Relaxed structures from a DFT study of an ordered monolayer of the thiol C18H38S (R-SH → RS* + H*, R = octadecyl, H* on a surface anion) on bare anatase TiO2(101)

They can include metastable forms, forms that only their symmetry keeps from distorting, and reference structures, such as a clean host or a free molecule. Many lattices were held, and may come from another functional. Learned potentials proposed many of the starting structures, and made any amorphous part.

A slab (36 C, 76 H, 48 O, 2 S and 24 Ti atoms), relaxed in rev-vdW-DF2 with the first 18 atoms held:
186
Lattice="-9.4376 5.1237 0 -1.8875 -5.1237 0 0 0 54" pbc="T T F"
O -1.889 -3.598 1
O -7.552 1.525 1
O -3.777 1.525 1
O -7.552 -1.496 1.66
O -3.777 -1.496 1.66
O -9.44 3.627 1.66
Ti -5.664 -2.004 1.878
Ti -1.889 -2.004 1.878
Ti -7.551 3.12 1.878
Ti -1.89 -4.779 2.408
O -9.439 -0.04 2.402
O -5.664 -0.04 2.402
O -1.889 -0.04 2.402
Ti -7.552 0.345 2.408
Ti -3.777 0.345 2.408
O -5.664 -2.953 3.378
O -1.889 -2.953 3.378
O -7.552 2.171 3.378
O -7.552 -0.094 4.482
O -3.777 -0.092 4.482
O -9.438 5.035 4.468
Ti -1.891 -3.458 5.335
Ti -7.551 1.642 5.319
Ti -3.775 1.646 5.337
O -3.778 -3.058 5.398
O -9.435 2.067 5.392
O -5.664 2.064 5.396
O -5.664 -1.563 5.982
O -1.89 -1.56 5.978
O -7.549 3.565 5.98
Ti -9.432 3.948 6.029
Ti -7.552 -1.201 6.079
Ti -3.781 -1.183 6.066
O -1.89 -4.499 6.881
O -7.535 0.621 6.89
O -3.781 0.619 6.899
O -3.787 -1.596 8.043
O -9.443 3.543 8.003
O -7.539 -1.595 8.051
Ti -1.891 -4.9 8.846
Ti -7.546 0.193 8.805
Ti -3.768 0.195 8.866
O -9.431 0.601 8.902
O -1.889 0.597 8.933
O -5.66 0.594 8.965
O -1.887 -3.037 9.516
O -7.546 2.094 9.505
Ti -9.424 2.49 9.543
O -5.663 -3.047 9.572
Ti -3.778 -2.64 9.639
Ti -5.669 2.438 9.699
O -3.758 -0.862 10.437
O -7.551 -0.829 10.432
O -9.42 4.267 10.409
O -9.435 2.038 11.493
O -3.763 -3.086 11.601
O -5.71 2.096 11.64
Ti -7.55 -1.217 12.314
O -5.644 -0.771 12.423
Ti -9.443 3.895 12.414
Ti -3.744 -1.247 12.466
O -9.424 -0.877 12.491
O -1.883 -0.827 12.456
Ti -9.436 1.117 13.018
O -1.859 -4.533 13.22
Ti -3.775 -4.012 13.213
O -7.574 0.639 13.217
Ti -5.666 0.957 13.346
O -3.751 0.588 13.366
O -9.487 2.735 13.888
O -3.787 -2.333 13.966
O -5.486 2.844 14.006
H -6.732 -1.889 14.665
H -0.882 -1 15.381
H -8.213 -0.317 15.451
S -5.831 0.009 15.569
H -7.851 2.229 15.615
S -1.196 0.275 15.737
C -7.546 0.164 16.188
H -3.308 -0.715 16.336
H -5.275 -3.255 16.547
C -8.018 1.582 16.493
H -9.118 1.539 16.633
C -2.572 -0.108 16.885
H -7.577 -0.454 17.101
H -8.058 4.216 17.194
C -3.202 1.185 17.398
H -6.317 2.405 17.558
H -2.155 -0.706 17.713
C -7.397 2.227 17.729
H -4.204 0.927 17.782
H -3.31 -2.912 18.135
H -5.203 -1.273 18.096
C -8.103 3.539 18.069
H -9.181 3.332 18.223
C -4.317 -3.203 18.493
H -7.464 1.535 18.59
H -10.136 1.095 18.692
C -5.091 -1.965 18.955
H -6.121 -2.273 19.227
H -8.365 -0.653 19.162
C -9.445 -0.864 19.297
H -4.156 -3.884 19.352
C -10.187 0.44 19.584
H -1.826 -4.904 19.73
H -5.38 0.694 19.67
H -3.443 -0.903 19.891
C -4.477 -1.215 20.137
H -0.953 -1.985 20.199
H -7.625 3.594 20.179
C -5.301 0.01 20.537
H -8.584 1.426 20.652
H -6.339 -0.307 20.762
C -9.657 1.193 20.801
H -4.388 -1.899 21.005
C -0.986 -2.642 21.091
H -2.056 -2.881 21.248
H -5.577 2.702 21.197
H -3.694 1.074 21.528
H -1.216 0.06 21.713
H -9.702 0.534 21.689
C -4.743 0.781 21.734
C -5.558 2.028 22.076
H -8.824 3.491 22.144
H -6.612 1.74 22.258
C -9.892 3.245 22.303
C -1.232 -0.599 22.604
H -4.703 0.112 22.617
H -7.692 -0.389 22.724
H -2.296 -0.849 22.775
H -5.855 -2.057 23.113
H -3.364 -3.02 23.242
H -9.921 2.584 23.191
C -6.915 -2.327 23.287
C -7.712 -1.061 23.603
H -10.953 0.424 23.638
H -8.777 -1.325 23.759
C -0.692 0.166 23.811
C -3.364 -3.685 24.129
H -5.028 2.13 24.173
H -2.537 1.178 24.31
H -7.918 1.65 24.258
H -0.7 -0.498 24.697
H -6.123 -0.059 24.679
H -3.622 -0.988 24.798
C -7.192 -0.307 24.828
H -1.758 -2.653 25.148
C -7.968 0.974 25.134
C -2.815 -2.924 25.335
H -9.041 0.733 25.27
C -3.608 -1.663 25.677
H -7.227 -0.976 25.71
H -8.137 3.686 25.811
H -4.665 -1.934 25.865
H -2.803 -3.597 26.214
H -6.379 1.942 26.237
H -3.867 1.026 26.36
C -7.453 1.711 26.371
H -1.994 -0.643 26.691
C -8.211 3.002 26.679
H -9.289 2.778 26.797
C -3.051 -0.911 26.885
C -3.833 0.353 27.241
H -7.509 1.035 27.247
H -10.227 0.587 27.38
H -4.886 0.087 27.459
H -3.036 -1.587 27.762
H -8.508 -1.195 27.816
H -5.983 -2.068 27.934
C -7.701 3.717 27.931
H -4.083 -3.741 28.2
C -10.326 -0.104 28.24
H -9.522 4.816 28.343
C -3.242 1.111 28.43
C -5.92 -2.756 28.794
H -7.784 3.036 28.8
H -1.009 -2.515 28.964
H -5.065 2.115 29.089
H -3.195 0.434 29.304
H -8.737 0.781 29.408
C -9.823 0.59 29.507
H -5.455 -2.207 29.628
C -10.552 1.9 29.802
H -2.193 -3.398 29.955
H -9.932 -0.1 30.364
H -10.161 2.391 30.707

A slab (18 C, 38 H, 32 O, 1 S and 16 Ti atoms), relaxed in rev-vdW-DF2 with the first 12 atoms held:
105
Lattice="1.8875 5.1237 0 -7.5501 0 0 0 0 54" pbc="T T F"
O -3.777 1.525 1
O -0.002 1.525 1
O -5.664 3.627 1.66
O -1.889 3.627 1.66
Ti -3.776 3.12 1.878
Ti -0.001 3.12 1.878
Ti -3.777 0.345 2.408
Ti -0.002 0.345 2.408
O -3.777 5.083 2.402
O -0.002 5.083 2.402
O -3.776 2.171 3.378
O -0.001 2.171 3.378
O -5.661 5.034 4.469
O -1.886 5.032 4.477
Ti -3.772 1.647 5.336
Ti 0.002 1.658 5.338
O -5.659 2.064 5.393
O -1.886 2.065 5.394
O -3.773 3.564 5.976
O 0.003 3.563 5.975
Ti -5.658 3.947 6.03
Ti -1.887 3.94 6.055
O -3.767 0.612 6.892
O -0.002 0.615 6.887
O -5.66 3.523 8.009
O -1.883 3.514 8.03
Ti -3.769 0.173 8.857
Ti 0.004 0.193 8.86
O -5.656 0.578 8.914
O -1.884 0.57 8.939
O -3.77 2.067 9.517
O 0.004 2.068 9.515
Ti -5.653 2.475 9.552
Ti -1.887 2.458 9.618
O -5.647 4.236 10.423
O -1.889 4.238 10.433
O -5.664 1.992 11.51
O -1.881 1.991 11.572
Ti -1.876 3.823 12.446
Ti -5.665 3.835 12.456
O -3.768 4.208 12.473
O 0.011 4.248 12.454
Ti -5.649 1.05 13.022
Ti -1.871 1.049 13.171
O 0.025 0.531 13.289
O -3.785 0.556 13.257
O -5.676 2.662 13.911
O -1.828 2.725 13.952
H -0.742 3.995 15.302
S -2.186 0.103 15.68
H -6.977 1.286 15.815
H -5.777 3.996 15.768
C 1.278 4.705 16.449
C 0.284 0.779 16.753
H -4.618 1.843 16.878
H -3.617 4.652 16.952
H -0.27 1.526 17.352
H 1.017 4.177 17.381
C -6.021 0.326 17.523
C -5.031 1.449 17.827
H -2.437 2.412 17.985
H -3.405 0.105 18.289
H -5.564 2.292 18.307
H -4.455 4.979 18.474
C -3.888 0.996 18.733
C -2.834 2.077 18.965
H -0.236 3.059 19.126
H -1.194 0.729 19.4
H -3.31 2.968 19.416
H -4.301 0.668 19.708
C -1.678 1.617 19.853
C -0.629 2.701 20.099
H -5.551 3.657 20.249
H -6.536 1.353 20.511
H -1.113 3.581 20.565
H -2.079 1.271 20.827
C 0.534 2.236 20.975
C -5.964 3.319 21.221
H -3.336 4.261 21.401
H -4.337 1.967 21.683
H 1.1 4.208 21.666
H 0.137 1.886 21.949
C -4.819 2.86 22.124
C -3.763 3.938 22.371
H -1.132 4.855 22.556
H -4.248 4.837 22.799
H -2.161 2.572 22.87
H -5.236 2.528 23.096
C -2.633 3.48 23.293
C -1.56 4.543 23.53
H -0.813 0.318 23.721
H -3.913 0.327 23.959
H 0.031 3.16 24.017
H -3.06 3.171 24.268
C -0.433 4.068 24.448
C 0.648 5.121 24.693
H -6.13 0.883 24.87
H -1.698 0.904 25.133
H -5.321 3.723 25.16
H -0.863 3.755 25.419
C -5.771 4.633 25.6
C -6.575 0.562 25.827
H -6.987 1.46 26.315
H -5.76 0.178 26.462
H 1.354 4.321 26.572

A slab (18 C, 38 H, 32 O, 1 S and 16 Ti atoms), relaxed in rev-vdW-DF2 with the first 12 atoms held:
105
Lattice="1.8875 5.1237 0 -7.5501 0 0 0 0 54" pbc="T T F"
O -3.777 1.525 1
O -0.002 1.525 1
O -5.664 3.627 1.66
O -1.889 3.627 1.66
Ti -3.776 3.12 1.878
Ti -0.001 3.12 1.878
Ti -3.777 0.345 2.408
Ti -0.002 0.345 2.408
O -3.777 5.083 2.402
O -0.002 5.083 2.402
O -3.776 2.171 3.378
O -0.001 2.171 3.378
O -5.662 5.033 4.476
O -1.886 5.035 4.469
Ti -3.773 1.661 5.338
Ti 0.003 1.65 5.336
O -5.662 2.067 5.394
O -1.885 2.067 5.393
O -3.773 3.565 5.975
O 0.002 3.566 5.978
Ti -1.883 3.95 6.031
Ti -5.663 3.942 6.054
O -3.778 0.618 6.886
O 0.006 0.615 6.891
O -5.658 3.519 8.03
O -1.888 3.527 8.01
Ti -3.773 0.198 8.861
Ti 0.005 0.179 8.858
O -5.661 0.575 8.938
O -1.883 0.583 8.915
O -3.773 2.072 9.52
O 0.004 2.073 9.514
Ti -5.665 2.466 9.615
Ti -1.88 2.479 9.554
O -5.666 4.243 10.435
O -1.873 4.242 10.423
O -1.881 2.002 11.513
O -5.666 1.997 11.571
Ti -5.65 3.825 12.454
Ti -1.883 3.844 12.457
O -3.767 4.247 12.458
O 0.01 4.212 12.486
Ti -1.879 1.065 13.028
Ti -5.659 1.049 13.164
O -3.75 0.544 13.264
O -0.011 0.566 13.264
O -1.906 2.675 13.919
O -5.607 2.719 13.956
H -4.063 3.814 15.252
S -3.714 5.065 15.657
H -0.458 0.073 15.8
H 0.327 2.437 15.779
C -7.185 0.387 16.461
C 0.33 1.888 16.736
H -0.959 4.353 16.917
H -1.812 2.013 17.031
H -6.295 2.184 17.269
H -5.364 4.933 17.399
C -0.886 2.294 17.569
C -0.911 3.793 17.871
H -4.05 1.132 18.056
H -3.028 3.896 18.286
H 0.041 4.085 18.357
H -0.893 1.725 18.52
C -2.08 4.215 18.76
C -4.013 0.596 19.025
H -5.273 3.076 19.186
H -6.142 0.713 19.408
H -3.069 0.913 19.509
H -2.024 3.671 19.725
C -5.196 1.03 19.89
C -5.242 2.536 20.154
H 1.022 5.016 20.31
H 0.178 2.65 20.53
H -4.299 2.852 20.641
H -5.16 0.491 20.858
C -6.429 2.97 21.014
C 1.072 4.476 21.277
H -2.124 1.825 21.459
H -1.053 4.577 21.683
H -5.532 4.798 21.752
H -6.391 2.432 21.982
C -0.106 4.902 22.155
C -2.05 1.283 22.423
H -3.376 3.736 22.621
H -4.166 1.35 22.873
H -1.097 1.611 22.879
H -0.051 4.361 23.12
C -3.215 1.694 23.325
C -3.297 3.199 23.587
H -6.524 0.512 23.789
H -5.417 3.241 24.016
H -2.353 3.546 24.049
H -3.132 1.161 24.293
C -4.474 3.59 24.48
C -4.572 5.091 24.753
H -0.271 2.416 24.94
H 0.853 5.121 25.147
H -5.525 0.318 25.233
H -4.394 3.049 25.444
C -0.104 0.351 25.628
C -0.198 1.855 25.887
H 0.695 2.224 26.418
H -1.081 2.11 26.494
H -5.699 4.936 26.591

A slab (18 C, 38 H, 32 O, 1 S and 16 Ti atoms), relaxed in rev-vdW-DF2 with the first 12 atoms held:
105
Lattice="1.8875 5.1237 0 -7.5501 0 0 0 0 54" pbc="T T F"
O -3.777 1.525 1
O -0.002 1.525 1
O -5.664 3.627 1.66
O -1.889 3.627 1.66
Ti -3.776 3.12 1.878
Ti -0.001 3.12 1.878
Ti -3.777 0.345 2.408
Ti -0.002 0.345 2.408
O -3.777 5.083 2.402
O -0.002 5.083 2.402
O -3.776 2.171 3.378
O -0.001 2.171 3.378
O -5.664 5.033 4.485
O -1.884 5.036 4.475
Ti 0.003 1.645 5.319
Ti -3.77 1.663 5.338
O -5.662 2.072 5.394
O -1.881 2.068 5.397
O -3.771 3.564 5.979
O 0.003 3.57 5.986
Ti -1.88 3.951 6.041
Ti -5.663 3.927 6.086
O -3.781 0.628 6.89
O 0.023 0.629 6.892
O -1.895 3.546 8.019
O -5.655 3.539 8.054
Ti 0.007 0.201 8.807
Ti -3.764 0.223 8.863
O -1.876 0.612 8.907
O -5.656 0.603 8.966
O -3.771 2.091 9.544
O 0.007 2.101 9.522
Ti -1.871 2.502 9.568
Ti -5.666 2.446 9.709
O -5.65 4.308 10.433
O -1.846 4.272 10.424
O -1.894 2.041 11.528
O -5.692 2.114 11.641
Ti -5.647 3.924 12.316
O -3.744 4.365 12.421
Ti -1.861 3.888 12.457
O 0.025 4.258 12.482
Ti -1.869 1.118 13.059
O -0.009 0.642 13.237
O -3.726 0.571 13.317
Ti -5.638 0.969 13.365
O -1.902 2.74 13.918
O -5.458 2.863 13.996
H -4.902 3.269 14.716
S -5.732 0.094 15.576
H 0.185 2.709 15.644
H -0.588 0.339 15.739
C -7.284 0.671 16.36
C 0.212 2.176 16.609
H -1.107 4.634 16.779
H -1.931 2.287 16.922
H -6.409 2.488 17.122
H -7.348 0.121 17.316
C -1.002 2.581 17.448
C -1.039 4.082 17.737
H -4.197 1.408 17.915
H -3.151 4.168 18.168
H -0.085 4.389 18.208
H -0.994 2.021 18.404
C -2.203 4.499 18.634
C -4.149 0.881 18.889
H -5.425 3.353 19.052
H -6.278 0.984 19.274
H -3.207 1.211 19.368
H -2.134 3.961 19.601
C -5.334 1.307 19.755
C -5.39 2.812 20.02
H -1.023 0.161 20.179
H 0.03 2.915 20.394
H -4.449 3.135 20.506
H -5.295 0.768 20.723
C 0.971 3.239 20.88
C 0.915 4.744 21.145
H -2.288 2.088 21.324
H -1.211 4.839 21.549
H 1.86 5.068 21.621
H -6.541 2.698 21.847
C -2.152 0.042 22.022
C -2.212 1.547 22.289
H -3.55 3.997 22.482
H -4.328 1.607 22.741
H -1.259 1.879 22.743
H -0.21 4.626 22.988
C -3.378 1.957 23.19
C -3.465 3.462 23.449
H -6.711 0.769 23.655
H -5.583 3.493 23.886
H -2.521 3.815 23.907
H -3.291 1.427 24.16
C -4.641 3.849 24.346
C -6.634 0.226 24.618
H -0.467 2.662 24.815
H -1.206 0.237 25.028
H -5.698 0.582 25.09
H -4.554 3.309 25.31
C -0.275 0.6 25.502
C -0.382 2.102 25.762
H 0.51 2.481 26.287
H -1.265 2.349 26.374
H -0.195 0.061 26.465
